Relaxed structures from a DFT study of one Pb atom on free-standing monolayer 1H-TaS2 with two S vacancies, one in each face and as close as they can be

They can include metastable forms and reference structures, such as a clean host or a free molecule. Learned potentials proposed many of the starting structures, and made any amorphous part.

A slab (PbS30Ta16), relaxed in rev-vdW-DF2:
47
Lattice="13.3021 0 0 -6.6511 11.52 0 0 0 17" pbc="T T F"
S 3.263 0.033 6.402
S 6.652 0.015 6.375
S 10.021 0.029 6.371
S 1.662 2.814 6.397
S 11.659 2.835 6.365
S 4.975 2.879 6.427
S 8.335 2.888 6.42
S -3.324 5.761 6.385
S 0.011 5.769 6.401
S 3.342 5.756 6.389
S 6.663 5.781 6.437
S -1.65 8.646 6.392
S 1.657 8.641 6.381
S 5.041 8.677 6.373
S 8.28 8.693 6.375
Ta 11.759 0.898 7.837
Ta 1.549 0.896 7.913
Ta 0.008 3.812 7.938
Ta -3.328 9.61 7.942
Ta 3.35 9.61 7.909
Ta 6.657 9.741 7.855
Ta 5.029 0.95 7.971
Ta 8.287 0.956 7.959
Ta 6.663 3.829 7.986
Ta 3.329 3.872 7.976
Ta 10.002 3.861 7.963
Ta -1.675 6.72 7.958
Ta 1.696 6.726 7.956
Ta 4.967 6.721 7.968
Ta 8.358 6.735 7.967
Ta 0.013 9.631 7.953
S 3.226 0.022 9.492
S 10.1 0.007 9.478
S 1.623 2.785 9.5
S 11.702 2.758 9.486
S 4.965 2.871 9.534
S 8.353 2.874 9.527
S -3.317 5.76 9.549
S 0.013 5.753 9.504
S 6.664 5.798 9.519
S -1.66 8.656 9.511
S 1.687 8.66 9.502
S 5.053 8.758 9.494
S 8.24 8.756 9.488
S 6.664 0.006 9.554
S 3.334 5.768 9.551
Pb 6.161 11.3 10.635

A slab (PbS30Ta16), relaxed in rev-vdW-DF2:
47
Lattice="13.3021 0 0 -6.6511 11.52 0 0 0 17" pbc="T T F"
S 3.266 0.012 6.368
S 6.635 0.006 6.419
S 1.654 2.836 6.386
S 11.65 2.807 6.366
S 4.975 2.861 6.421
S 0.014 5.76 6.38
S 3.33 5.752 6.392
S 6.645 5.769 6.43
S 9.948 5.752 6.413
S -1.665 8.631 6.425
S 1.672 8.621 6.391
S 5.034 8.673 6.416
S 8.242 8.676 6.396
S 3.389 11.518 6.372
S 8.313 2.863 6.466
Ta 1.538 0.892 7.843
Ta 11.726 0.9 7.873
Ta -0.027 3.819 7.924
Ta -3.376 9.612 7.937
Ta 6.639 9.731 7.922
Ta 4.966 0.946 7.973
Ta 8.347 0.894 7.981
Ta 6.614 3.846 7.999
Ta 10.034 3.829 7.976
Ta 3.339 3.866 7.973
Ta -1.646 6.657 7.961
Ta 1.675 6.707 7.967
Ta 4.956 6.686 7.986
Ta 8.309 6.718 7.981
Ta 0.051 9.594 7.967
Ta 3.332 9.614 7.958
S 3.177 0.007 9.494
S 6.631 0 9.538
S -1.598 2.772 9.525
S 1.596 2.773 9.485
S 4.955 2.849 9.55
S 8.327 2.858 9.514
S 0.01 5.728 9.526
S 9.96 5.753 9.539
S -1.688 8.639 9.489
S 1.68 8.624 9.541
S 5.046 8.714 9.506
S 8.24 8.722 9.509
S 3.457 11.518 9.522
S 3.316 5.747 9.567
S 6.648 5.783 9.553
Pb 0.055 0.519 10.634

A slab (PbS30Ta16), relaxed in rev-vdW-DF2:
47
Lattice="13.3021 0 0 -6.6511 11.52 0 0 0 17" pbc="T T F"
Pb 0.435 0.293 6.341
S 8.217 2.948 7.242
S 11.641 2.822 7.334
S 4.834 2.894 7.305
S 3.216 5.744 7.333
S 9.88 5.762 7.322
S 1.547 8.633 7.31
S -0.189 11.513 7.259
S 3.106 0.014 7.445
S 1.528 2.827 7.404
S -0.096 5.745 7.396
S 6.537 5.789 7.353
S -1.793 8.666 7.366
S 4.973 8.718 7.374
S 8.169 8.762 7.392
S 9.963 0.017 8.045
Ta 7.957 1.099 8.78
Ta 4.894 1.038 8.918
Ta 3.228 3.846 8.925
Ta 6.508 3.799 8.855
Ta 9.897 3.829 8.858
Ta -1.781 6.73 8.915
Ta 1.615 6.725 8.928
Ta 4.834 6.736 8.904
Ta 8.239 6.749 8.885
Ta 3.205 9.331 8.931
Ta -0.113 9.613 8.895
Ta 11.845 1.109 9.04
Ta -0.077 3.826 8.981
Ta -3.436 9.597 8.991
Ta 1.543 1.011 9.145
Ta 6.577 9.612 9.06
S 8.241 2.885 10.414
S 9.858 5.732 10.447
S 6.551 5.756 10.405
S 3.283 0.011 10.549
S 6.584 0.013 10.456
S 4.892 2.906 10.49
S 11.487 2.89 10.543
S -0.101 5.791 10.48
S 3.238 5.753 10.494
S -1.729 8.642 10.497
S 8.209 8.609 10.545
S 1.528 8.664 10.519
S 1.596 2.953 10.585
S 4.896 8.643 10.555
S 6.549 11.484 10.659
